Relaxed structures from a DFT study of these cases:
- a top Hf atom (originally bonded to already come out onto the surface, 6.3 Å from its site, and has 6 F) on fluorinated monoclinic HfO2(-111), with 18.3 F per nm²
- a top Hf atom (originally bonded to already come out onto the surface, 6.3 Å from its site, and has 6 F) carrying 3 NMe2 (the surface has 3 F fewer) on fluorinated monoclinic HfO2(-111), with 18.3 F per nm²
- a top Hf atom (originally bonded to already come out onto the surface, 6.3 Å from its site, and has 6 F) carrying 4 NMe2 (the surface has 4 F fewer) on fluorinated monoclinic HfO2(-111), with 18.3 F per nm²

They can include metastable forms and reference structures, such as a clean host or a free molecule. Learned potentials proposed many of the starting structures, and made any amorphous part.

A slab (C8F44H24Hf36N4O48), relaxed in r2SCAN+rVV10 with the first 48 atoms held:
164
Lattice="11.8704 0 0 -4.9449 11.0328 0 0 0 30" pbc="T T F"
F 9.338 1.95 6.002
F 3.736 5.632 6
F -1.868 9.308 6
F 6.496 1.331 6.55
F 0.893 5.012 6.549
F 7.156 8.689 6.55
F 2.478 2.904 6.79
F 8.741 6.584 6.793
F 3.136 10.257 6.793
F -0.059 2.375 6.91
F 6.208 6.051 6.912
F 0.603 9.726 6.913
F 7.902 3.656 7.112
F 2.297 7.333 7.113
F -3.308 11.009 7.113
F 10.588 0.273 7.436
F 4.982 3.952 7.436
F -0.624 7.63 7.437
O 4.238 0.622 7.831
Hf 9.644 2.478 7.787
O -1.368 4.301 7.831
Hf 4.039 6.155 7.787
O 4.898 7.978 7.832
Hf -1.566 9.832 7.787
Hf 6.326 0.195 8.047
Hf 0.721 3.875 8.045
Hf 6.986 7.552 8.046
Hf 3.796 2.488 8.232
Hf -1.809 6.166 8.234
Hf 4.457 9.844 8.233
F 8.348 0.873 8.5
F 2.743 4.551 8.499
F -2.862 8.229 8.502
Hf 0.484 0.349 8.714
Hf 6.749 4.027 8.713
Hf 1.143 7.705 8.713
F 1.806 2.053 8.871
O 5.873 2.157 8.941
F 8.072 5.729 8.873
O 0.267 5.835 8.941
F 2.467 9.407 8.875
O 6.533 9.512 8.942
O -0.677 2.062 9.205
O 5.588 5.74 9.205
O -0.017 9.419 9.206
O 8.494 3.226 9.455
O 2.889 6.904 9.455
O -2.716 10.583 9.456
O 4.47 10.285 10.149
O 3.787 2.926 10.189
O -1.79 6.537 10.173
O 6.544 0.21 10.469
O 0.975 3.834 10.505
O 7.291 7.565 10.464
O 0.235 0.248 10.778
O 6.475 3.945 10.824
O 0.862 7.612 10.811
Hf -0.06 5.609 11.101
Hf 6.14 9.323 11.065
Hf 5.439 2.019 11.156
O 4.882 7.77 11.177
O 4.171 0.425 11.35
Hf -0.322 2.239 11.303
Hf 5.98 5.996 11.289
Hf 0.375 9.665 11.289
O 9.571 1.688 11.478
Hf 8.51 3.479 11.532
O -1.349 4.04 11.495
Hf 2.929 7.15 11.508
Hf -2.698 10.851 11.498
O 4.056 5.37 11.555
O -1.595 9.065 11.573
Hf 8.297 0.128 11.667
Hf -2.844 7.455 11.668
Hf 2.773 3.807 11.807
O 8.053 5.552 11.99
O 2.422 9.228 11.957
O 1.761 1.897 12.075
O 7.189 1.919 12.325
O 1.676 5.593 12.282
O -3.998 9.291 12.332
O -1.142 6.547 12.595
O 5.095 10.226 12.573
O 4.403 2.855 12.727
O -0.383 1.401 13.3
O 6.031 6.301 13.341
O 0.519 10.031 13.33
O 3.468 7.569 13.497
O 8.554 3.657 13.626
O 8.045 0.047 13.8
O -3.185 7.28 13.818
O -2.481 10.919 13.783
F 0.883 7.489 13.931
O 2.284 3.648 14.024
Hf 7.732 5.433 14.109
Hf 2.298 9.163 14.098
Hf 1.369 1.753 14.189
F 0 5.005 14.303
Hf 10.27 0.017 14.375
F 6.241 3.861 14.46
Hf -1.126 6.841 14.543
F 6.321 8.747 14.467
Hf -3.464 9.182 14.505
Hf 7.732 2.029 14.594
F 5.594 1.412 14.654
O -1.444 8.813 14.834
Hf 4.287 3.385 14.873
Hf -0.603 10.689 14.917
O 3.938 5.369 14.951
Hf 1.855 5.634 14.963
Hf 4.89 7.165 14.958
O 9.539 1.583 15.148
F 3.256 1.571 15.237
F 4.139 9.375 15.217
F -4.583 10.927 15.192
F -2.438 5.561 15.41
F 6.742 6.231 15.691
F 2.596 7.458 15.72
F 1.166 9.788 15.7
F 0.593 2.422 15.792
F 0.176 6.638 16.075
F 7.852 3.414 16.212
F -3.687 8.723 16.339
F 7.31 1.088 16.43
F 1.83 4.752 16.609
F 4.96 7.522 16.835
F -1.042 10.64 16.771
N 4.33 3.238 16.881
H 5.744 4.832 16.934
H 5.6 10.592 16.932
H 2.913 1.752 17.421
C 5.063 4.289 17.584
H 8.05 5.514 17.604
H 3.951 10.377 17.573
C 4.944 10.754 17.824
H 0.072 1.309 17.87
C 3.606 2.454 17.873
Hf 8.186 2.215 18.049
H 4.372 5.015 18.031
N 9.874 1.1 18.218
H 1.811 10.629 18.312
H 5.669 3.854 18.39
H 4.306 1.893 18.5
H 3.028 3.13 18.514
C -0.678 1.545 18.635
C 8.503 5.381 18.584
H -2.388 5.879 18.579
H 5.372 10.087 18.585
H -0.658 2.626 18.777
N 8.625 3.979 18.906
C 6.411 0.052 19.242
N 6.803 1.451 19.327
H 7.874 5.905 19.318
H 0.373 10.978 19.257
H -0.365 1.061 19.572
H 1.87 10.499 20.081
C 9.184 3.774 20.235
H -1.672 4.186 20.313
C 6.279 2.055 20.536
H 9.246 2.704 20.478
H 5.184 1.963 20.583
H 6.526 3.116 20.581
H 8.565 4.247 21.009
H 6.68 1.57 21.439

A slab (C8F44H24Hf36N4O48), relaxed in r2SCAN+rVV10 with the first 48 atoms held:
164
Lattice="11.8704 0 0 -4.9449 11.0328 0 0 0 30" pbc="T T F"
F 9.338 1.95 6.002
F 3.736 5.632 6
F -1.868 9.308 6
F 6.496 1.331 6.55
F 0.893 5.012 6.549
F 7.156 8.689 6.55
F 2.478 2.904 6.79
F 8.741 6.584 6.793
F 3.136 10.257 6.793
F -0.059 2.375 6.91
F 6.208 6.051 6.912
F 0.603 9.726 6.913
F 7.902 3.656 7.112
F 2.297 7.333 7.113
F -3.308 11.009 7.113
F 10.588 0.273 7.436
F 4.982 3.952 7.436
F -0.624 7.63 7.437
O 4.238 0.622 7.831
Hf 9.644 2.478 7.787
O -1.368 4.301 7.831
Hf 4.039 6.155 7.787
O 4.898 7.978 7.832
Hf -1.566 9.832 7.787
Hf 6.326 0.195 8.047
Hf 0.721 3.875 8.045
Hf 6.986 7.552 8.046
Hf 3.796 2.488 8.232
Hf -1.809 6.166 8.234
Hf 4.457 9.844 8.233
F 8.348 0.873 8.5
F 2.743 4.551 8.499
F -2.862 8.229 8.502
Hf 0.484 0.349 8.714
Hf 6.749 4.027 8.713
Hf 1.143 7.705 8.713
F 1.806 2.053 8.871
O 5.873 2.157 8.941
F 8.072 5.729 8.873
O 0.267 5.835 8.941
F 2.467 9.407 8.875
O 6.533 9.512 8.942
O -0.677 2.062 9.205
O 5.588 5.74 9.205
O -0.017 9.419 9.206
O 8.494 3.226 9.455
O 2.889 6.904 9.455
O -2.716 10.583 9.456
O 4.484 10.291 10.137
O 3.791 2.92 10.189
O -1.797 6.534 10.18
O 6.538 0.216 10.454
O 0.979 3.853 10.496
O 7.29 7.551 10.462
O 0.223 0.242 10.789
O 6.475 3.948 10.813
O 0.861 7.603 10.822
Hf 5.453 1.994 11.105
Hf -0.072 5.629 11.102
Hf 6.166 9.309 11.067
O 4.876 7.768 11.165
O 4.172 0.436 11.348
Hf -0.318 2.236 11.309
Hf 5.975 5.996 11.281
Hf 0.345 9.674 11.345
O 9.573 1.692 11.5
Hf 8.52 3.498 11.513
O -1.347 4.041 11.483
O 4.047 5.357 11.545
Hf 2.932 7.145 11.5
Hf -2.712 10.847 11.541
Hf 8.303 0.122 11.611
O -1.598 9.06 11.563
Hf -2.849 7.475 11.699
Hf 2.736 3.803 11.771
O 2.413 9.232 11.921
O 8.055 5.544 11.989
O 1.734 1.913 12.052
O 7.191 1.942 12.285
O 1.678 5.58 12.314
O -3.998 9.261 12.335
O 5.074 10.202 12.548
O -1.133 6.549 12.609
O 4.448 2.87 12.724
O -0.405 1.42 13.339
O 6.04 6.324 13.322
O 0.478 10.008 13.394
O 3.452 7.557 13.493
O 8.024 0.056 13.727
O 8.593 3.659 13.654
O -2.552 10.963 13.694
O -3.158 7.289 13.835
O 2.311 3.581 13.969
F 0.905 7.453 13.979
Hf 2.279 9.179 14.032
Hf 7.736 5.477 14.093
Hf 1.383 1.68 14.203
Hf 10.231 0.002 14.333
F 6.288 3.827 14.341
F 0.009 4.94 14.278
F 6.322 8.679 14.449
Hf 7.722 2.027 14.461
Hf -1.114 6.796 14.57
Hf 4.31 3.347 14.683
Hf -3.427 9.203 14.672
F 5.675 1.386 14.761
O 3.975 5.294 14.841
Hf 1.881 5.591 14.877
O -1.373 8.731 14.926
Hf 4.885 7.144 14.958
F 4.129 9.397 15.218
F -4.764 10.827 15.238
O 9.404 1.466 15.253
F 3.338 1.631 15.333
Hf -0.6 10.632 15.305
F -2.466 5.524 15.432
F 6.614 5.987 15.696
F 1.328 9.782 15.702
F 2.687 7.31 15.752
F 0.679 2.272 15.87
F 0.234 6.501 16.081
F -2.563 10.525 16.075
F 7.366 2.705 16.343
F 8.087 8.272 16.304
F 1.993 4.575 16.466
F 4.937 3.313 16.627
F 5.022 7.529 16.823
N -0.289 10.775 17.301
H 3.102 1.181 17.579
H 0.994 9.128 17.731
H 8.967 1.674 17.837
H -2.232 5.646 17.96
C 3.746 0.515 18.148
H 9.536 3.893 18.132
Hf 6.477 3.367 18.223
H 7.656 7.013 18.158
C 0.649 10.06 18.171
H 3.176 3.547 18.295
H 1.517 10.681 18.408
C 9.168 4.839 18.536
N 7.722 4.926 18.459
H 8.625 0.197 18.747
H -1.843 10.884 18.737
H 4.327 1.129 18.848
C 8.654 1.296 18.812
H 6.165 6.314 18.772
C 7.253 6.252 18.832
H 0.147 9.814 19.112
N 7.359 1.831 19.209
C 3.485 3.88 19.282
N 4.924 3.841 19.421
H 3.101 4.9 19.425
H 9.435 1.556 19.54
H 9.525 4.928 19.573
H 7.56 6.504 19.858
H 2.997 3.239 20.03
H 6.972 0.206 20.504
C 6.973 1.305 20.506
C 5.337 4.311 20.735
H 5.972 1.639 20.778
H 6.428 4.289 20.84
H 5.009 5.344 20.91
H 7.671 1.625 21.293
H 4.916 3.684 21.534

A slab (C8F44H24Hf36N4O48), relaxed in r2SCAN+rVV10 with the first 48 atoms held:
164
Lattice="11.8704 0 0 -4.9449 11.0328 0 0 0 30" pbc="T T F"
F 9.338 1.95 6.002
F 3.736 5.632 6
F -1.868 9.308 6
F 6.496 1.331 6.55
F 0.893 5.012 6.549
F 7.156 8.689 6.55
F 2.478 2.904 6.79
F 8.741 6.584 6.793
F 3.136 10.257 6.793
F -0.059 2.375 6.91
F 6.208 6.051 6.912
F 0.603 9.726 6.913
F 7.902 3.656 7.112
F 2.297 7.333 7.113
F -3.308 11.009 7.113
F 10.588 0.273 7.436
F 4.982 3.952 7.436
F -0.624 7.63 7.437
O 4.238 0.622 7.831
Hf 9.644 2.478 7.787
O -1.368 4.301 7.831
Hf 4.039 6.155 7.787
O 4.898 7.978 7.832
Hf -1.566 9.832 7.787
Hf 6.326 0.195 8.047
Hf 0.721 3.875 8.045
Hf 6.986 7.552 8.046
Hf 3.796 2.488 8.232
Hf -1.809 6.166 8.234
Hf 4.457 9.844 8.233
F 8.348 0.873 8.5
F 2.743 4.551 8.499
F -2.862 8.229 8.502
Hf 0.484 0.349 8.714
Hf 6.749 4.027 8.713
Hf 1.143 7.705 8.713
F 1.806 2.053 8.871
O 5.873 2.157 8.941
F 8.072 5.729 8.873
O 0.267 5.835 8.941
F 2.467 9.407 8.875
O 6.533 9.512 8.942
O -0.677 2.062 9.205
O 5.588 5.74 9.205
O -0.017 9.419 9.206
O 8.494 3.226 9.455
O 2.889 6.904 9.455
O -2.716 10.583 9.456
O 4.476 10.293 10.143
O 3.79 2.945 10.173
O -1.794 6.542 10.183
O 6.524 0.171 10.413
O 0.988 3.85 10.489
O 7.304 7.557 10.495
O 0.237 0.245 10.782
O 6.467 3.966 10.819
O 0.873 7.623 10.812
Hf 5.466 1.984 11.087
Hf -0.072 5.619 11.1
Hf 6.14 9.318 11.063
O 4.881 7.764 11.152
O 4.164 0.421 11.31
Hf -0.32 2.248 11.295
Hf 6.001 5.989 11.328
Hf 0.373 9.664 11.281
O 9.608 1.681 11.476
O -1.331 4.042 11.506
Hf 2.944 7.167 11.502
Hf -2.697 10.853 11.491
Hf 8.497 3.459 11.571
O 4.071 5.363 11.62
O -1.599 9.067 11.601
Hf 8.293 0.168 11.656
Hf 2.747 3.809 11.748
Hf -2.85 7.441 11.707
O 8.082 5.515 12.05
O 2.438 9.253 11.956
O 1.751 1.903 12.07
O 7.194 1.903 12.133
O 1.681 5.611 12.283
O -3.993 9.313 12.361
O -1.118 6.571 12.601
O 5.076 10.207 12.556
O 4.374 2.769 12.704
O -0.381 1.44 13.331
O 6.114 6.45 13.341
O 0.567 10.139 13.31
O 3.462 7.575 13.503
O 8.609 3.544 13.674
O 8.109 0.154 13.828
O -2.453 10.983 13.822
O -3.148 7.298 13.865
F 0.91 7.577 13.893
O 2.328 3.677 13.953
F 6.175 3.968 13.957
Hf 2.354 9.246 14.069
Hf 1.393 1.784 14.204
Hf 7.764 5.387 14.201
Hf 10.31 0.022 14.326
F 0.051 5.053 14.284
Hf -1.079 6.897 14.541
F 6.327 8.866 14.503
Hf -3.432 9.21 14.518
Hf 4.347 3.44 14.625
F 5.812 1.421 14.821
Hf 1.921 5.724 14.837
O -1.4 8.879 14.843
O 4.008 5.379 14.892
Hf -0.565 10.751 14.89
Hf 7.882 2.137 15.034
Hf 4.935 7.208 14.952
F 4.159 9.424 15.231
F -4.559 10.971 15.22
F 3.358 1.694 15.263
O 9.631 1.463 15.4
F -2.335 5.595 15.421
F 6.72 6.309 15.695
F 2.657 7.47 15.722
F 1.193 9.787 15.664
F 0.653 2.471 15.808
F 7.648 4.037 15.855
F 0.266 6.676 16.035
F 5.128 3.254 16.448
F -3.649 8.751 16.351
F 1.968 4.76 16.454
F 4.996 7.616 16.824
F -0.898 10.757 16.767
H 3.174 10.905 16.811
N 7.651 1.93 17.257
C 7.571 0.48 17.544
H 9.122 3.459 17.507
H 6.535 0.13 17.557
H 9.76 1.825 17.635
H 2.451 1.556 17.731
H 3.055 3.224 17.651
C 8.905 2.458 17.879
H 6.727 6.511 18.118
C 2.922 2.366 18.306
H 8.027 0.247 18.506
H 7.766 5.127 18.478
Hf 5.938 2.867 18.59
H 4.292 6.358 18.667
C 6.889 5.69 18.822
N 4.17 1.935 18.906
N 5.725 4.826 18.916
H 8.794 2.503 18.965
H 2.202 2.67 19.08
C 4.537 5.538 19.35
H -1.478 11.019 19.288
H 3.683 4.86 19.401
C 3.905 0.841 19.82
H 7.145 6.126 19.799
H 6.836 0.251 20.17
H 4.811 0.505 20.319
N 6.862 2.362 20.348
H 4.685 5.968 20.351
H 3.193 1.146 20.6
C 7.22 1.038 20.818
H 8.313 0.91 20.888
H 6.998 4.34 21.061
C 7.308 3.334 21.334
H 8.405 3.326 21.444
H 6.816 0.856 21.824
H 6.888 3.107 22.324

A slab (C8F44H24Hf36N4O48), relaxed in r2SCAN+rVV10 with the first 48 atoms held:
164
Lattice="11.8704 0 0 -4.9449 11.0328 0 0 0 30" pbc="T T F"
F 9.338 1.95 6.002
F 3.736 5.632 6
F -1.868 9.308 6
F 6.496 1.331 6.55
F 0.893 5.012 6.549
F 7.156 8.689 6.55
F 2.478 2.904 6.79
F 8.741 6.584 6.793
F 3.136 10.257 6.793
F -0.059 2.375 6.91
F 6.208 6.051 6.912
F 0.603 9.726 6.913
F 7.902 3.656 7.112
F 2.297 7.333 7.113
F -3.308 11.009 7.113
F 10.588 0.273 7.436
F 4.982 3.952 7.436
F -0.624 7.63 7.437
O 4.238 0.622 7.831
Hf 9.644 2.478 7.787
O -1.368 4.301 7.831
Hf 4.039 6.155 7.787
O 4.898 7.978 7.832
Hf -1.566 9.832 7.787
Hf 6.326 0.195 8.047
Hf 0.721 3.875 8.045
Hf 6.986 7.552 8.046
Hf 3.796 2.488 8.232
Hf -1.809 6.166 8.234
Hf 4.457 9.844 8.233
F 8.348 0.873 8.5
F 2.743 4.551 8.499
F -2.862 8.229 8.502
Hf 0.484 0.349 8.714
Hf 6.749 4.027 8.713
Hf 1.143 7.705 8.713
F 1.806 2.053 8.871
O 5.873 2.157 8.941
F 8.072 5.729 8.873
O 0.267 5.835 8.941
F 2.467 9.407 8.875
O 6.533 9.512 8.942
O -0.677 2.062 9.205
O 5.588 5.74 9.205
O -0.017 9.419 9.206
O 8.494 3.226 9.455
O 2.889 6.904 9.455
O -2.716 10.583 9.456
O 4.473 10.291 10.146
O 3.79 2.939 10.174
O -1.795 6.538 10.181
O 6.528 0.182 10.423
O 0.985 3.847 10.489
O 7.302 7.56 10.491
O 0.233 0.242 10.779
O 6.468 3.959 10.82
O 0.871 7.621 10.812
Hf 5.465 1.991 11.097
Hf -0.07 5.617 11.098
Hf 6.14 9.32 11.064
O 4.885 7.765 11.152
O 4.168 0.423 11.329
Hf -0.322 2.242 11.298
Hf 5.998 5.987 11.321
Hf 0.369 9.663 11.287
O 9.599 1.68 11.481
O -1.333 4.039 11.5
Hf 2.942 7.168 11.504
Hf -2.698 10.849 11.488
Hf 8.5 3.465 11.566
O 4.065 5.368 11.602
O -1.604 9.063 11.586
Hf 8.288 0.159 11.657
Hf -2.853 7.439 11.7
Hf 2.745 3.811 11.75
O 8.077 5.516 12.038
O 2.425 9.255 11.961
O 1.755 1.895 12.06
O 7.188 1.904 12.188
O 1.679 5.61 12.284
O -3.994 9.312 12.362
O -1.125 6.56 12.597
O 5.075 10.219 12.561
O 4.382 2.802 12.696
O -0.374 1.421 13.327
O 6.107 6.4 13.342
O 0.533 10.079 13.325
O 3.493 7.619 13.485
O 8.61 3.567 13.66
O 8.074 0.128 13.828
O -3.169 7.281 13.849
O -2.454 10.98 13.824
O 2.291 3.659 13.949
F 0.906 7.539 13.901
F 6.219 3.903 14.044
Hf 2.328 9.218 14.085
Hf 1.396 1.767 14.197
Hf 7.766 5.373 14.2
Hf 10.299 0.016 14.335
F 0.019 5.019 14.29
Hf -1.094 6.88 14.534
F 6.315 8.821 14.481
Hf -3.44 9.191 14.521
Hf 4.327 3.445 14.639
F 5.724 1.396 14.73
O 3.958 5.388 14.835
O -1.409 8.848 14.801
Hf 7.817 2.058 14.898
Hf 1.882 5.673 14.875
Hf 4.927 7.186 14.934
Hf -0.594 10.74 14.907
F 4.148 9.439 15.243
F -4.584 10.927 15.223
O 9.598 1.514 15.316
F 3.341 1.704 15.303
F -2.369 5.61 15.428
F 6.671 6.188 15.708
F 2.624 7.464 15.693
F 1.177 9.826 15.695
F 0.665 2.412 15.822
F 7.782 3.903 15.948
F 0.252 6.641 16.043
F -3.676 8.656 16.328
F 5.164 3.37 16.376
F 1.994 4.69 16.479
H 10.348 3.329 16.667
F -1.22 10.625 16.709
F 4.958 7.59 16.803
N 7.496 1.569 17.122
H 5.355 1.475 17.194
H -0.549 4.683 17.237
H 3.658 10.763 17.232
C -1.171 3.841 17.562
H 1.234 10.977 17.564
C 8.556 0.71 17.722
C 6.221 1.029 17.665
H 9.537 1.179 17.652
H -0.504 3.149 18.1
H 4.378 5.51 18.179
Hf 7.731 3.556 18.284
N 9.601 4.282 18.396
H 6.281 7.076 18.53
H 6.155 1.238 18.741
H 4.597 3.822 18.652
N 6.361 4.974 18.678
H 8.33 0.534 18.775
C 4.93 4.842 18.852
H 7.88 6.429 18.864
C 6.818 6.298 19.081
H -1.374 6.006 19.232
C -1.796 5.039 19.539
H 4.636 5.097 19.881
H 9.816 2.176 20.085
N 7.773 2.679 20.134
H -1.007 4.491 20.075
H 9.266 5.229 20.247
H 6.661 6.468 20.157
H 5.754 3.046 20.607
C 8.952 2.104 20.748
H 8.808 1.041 21.001
C 6.648 2.6 21.043
H 6.409 1.557 21.307
H 9.203 2.62 21.686
H 6.856 3.127 21.986

A slab (C8F44H24Hf36N4O48), relaxed in r2SCAN+rVV10 with the first 48 atoms held:
164
Lattice="11.8704 0 0 -4.9449 11.0328 0 0 0 30" pbc="T T F"
F 9.338 1.95 6.002
F 3.736 5.632 6
F -1.868 9.308 6
F 6.496 1.331 6.55
F 0.893 5.012 6.549
F 7.156 8.689 6.55
F 2.478 2.904 6.79
F 8.741 6.584 6.793
F 3.136 10.257 6.793
F -0.059 2.375 6.91
F 6.208 6.051 6.912
F 0.603 9.726 6.913
F 7.902 3.656 7.112
F 2.297 7.333 7.113
F -3.308 11.009 7.113
F 10.588 0.273 7.436
F 4.982 3.952 7.436
F -0.624 7.63 7.437
O 4.238 0.622 7.831
Hf 9.644 2.478 7.787
O -1.368 4.301 7.831
Hf 4.039 6.155 7.787
O 4.898 7.978 7.832
Hf -1.566 9.832 7.787
Hf 6.326 0.195 8.047
Hf 0.721 3.875 8.045
Hf 6.986 7.552 8.046
Hf 3.796 2.488 8.232
Hf -1.809 6.166 8.234
Hf 4.457 9.844 8.233
F 8.348 0.873 8.5
F 2.743 4.551 8.499
F -2.862 8.229 8.502
Hf 0.484 0.349 8.714
Hf 6.749 4.027 8.713
Hf 1.143 7.705 8.713
F 1.806 2.053 8.871
O 5.873 2.157 8.941
F 8.072 5.729 8.873
O 0.267 5.835 8.941
F 2.467 9.407 8.875
O 6.533 9.512 8.942
O -0.677 2.062 9.205
O 5.588 5.74 9.205
O -0.017 9.419 9.206
O 8.494 3.226 9.455
O 2.889 6.904 9.455
O -2.716 10.583 9.456
O 3.793 2.891 10.187
O -1.793 6.584 10.176
O 4.475 10.293 10.171
O 6.594 0.188 10.498
O 1.011 3.86 10.511
O 7.267 7.574 10.506
O 0.221 0.268 10.8
O 6.477 3.94 10.814
O 0.879 7.618 10.82
Hf 5.485 1.988 11.116
Hf -0.097 5.656 11.134
Hf 6.121 9.344 11.122
Hf -0.267 2.313 11.238
O 4.851 7.776 11.231
O 4.202 0.413 11.305
O -1.377 4.091 11.295
Hf 5.976 6.002 11.28
Hf 0.388 9.672 11.285
Hf 8.542 3.499 11.511
O 4.031 5.345 11.535
Hf 2.922 7.121 11.495
Hf -2.672 10.851 11.488
O 9.666 1.705 11.576
O -1.581 9.058 11.558
Hf -2.832 7.458 11.73
Hf 8.402 0.118 11.757
Hf 2.787 3.766 11.809
O 8.012 5.547 11.989
O 2.455 9.206 12.008
O 1.749 1.823 12.069
O 7.245 1.901 12.281
O 1.637 5.575 12.336
O -3.971 9.306 12.33
O 4.47 2.809 12.7
O -1.157 6.548 12.66
O 5.117 10.219 12.67
F -0.209 2.599 13.327
O 5.959 6.336 13.325
O 0.46 9.945 13.34
O 8.71 3.681 13.585
O 3.258 7.318 13.567
O -2.355 10.949 13.736
O 8.017 0.02 13.936
O 2.411 3.657 13.945
O -3.267 7.318 13.87
Hf 7.655 5.367 14.086
Hf 2.199 9.112 14.073
Hf 1.436 1.736 14.24
F 0.804 7.475 14.22
Hf 7.711 2.11 14.435
Hf -3.56 9.321 14.432
O 6.422 3.762 14.46
F -0.014 5.142 14.516
F 6.249 8.706 14.473
O 0.254 0.08 14.601
F 5.672 1.296 14.671
F 9.774 1.709 14.671
Hf 1.995 5.624 14.698
Hf -1.265 6.848 14.715
Hf 4.497 3.334 14.79
Hf 5.2 10.771 14.793
O -1.596 8.868 14.939
O 4.067 5.258 15.018
Hf 4.875 7.06 14.957
Hf -0.625 10.658 14.971
F 4.017 9.078 15.122
F 3.307 1.6 15.259
F 9.26 5.492 15.453
F 6.645 6.148 15.702
F 1.182 9.775 15.717
F 0.844 2.407 15.912
F 2.752 7.223 15.884
F 7.703 2.125 16.338
F 1.78 4.858 16.403
F -0.387 6.89 16.421
F -4.012 8.967 16.364
F 4.82 3.081 16.652
F 5.333 7.796 16.821
F -0.957 10.724 16.839
N 4.793 10.852 16.775
H 11.173 1.396 16.876
H 3.315 9.398 17.24
C 10.376 0.945 17.466
C 3.747 10.311 17.637
H 1.3 0.143 17.701
H 9.638 1.723 17.689
H 7.896 0.022 17.767
H 7.754 4.496 17.786
H -2.029 5.71 18.094
H 6.226 5.24 18.247
Hf 6.858 8.2 18.302
H 10.816 0.603 18.409
N 7.916 6.496 18.444
C 7.287 5.189 18.5
H -2.054 7.386 18.644
H 4.156 10.075 18.624
H 4.425 6.438 18.689
C -3.372 10.943 18.732
C -2.539 6.415 18.762
H -2.28 10.976 18.803
N -3.882 9.647 19.118
H 1.169 0.709 19.369
H 3.315 7.586 19.435
H 7.371 4.74 19.499
C 4.291 7.091 19.553
N 5.36 8.068 19.669
H -2.375 6.068 19.793
H 4.231 6.452 20.444
C -3.411 9.258 20.44
H -2.316 9.198 20.467
H 8.066 8.274 20.727
C 5.141 8.901 20.835
H 4.142 9.362 20.809
H 5.876 9.704 20.887
H -3.732 9.972 21.212
H 5.197 8.318 21.766
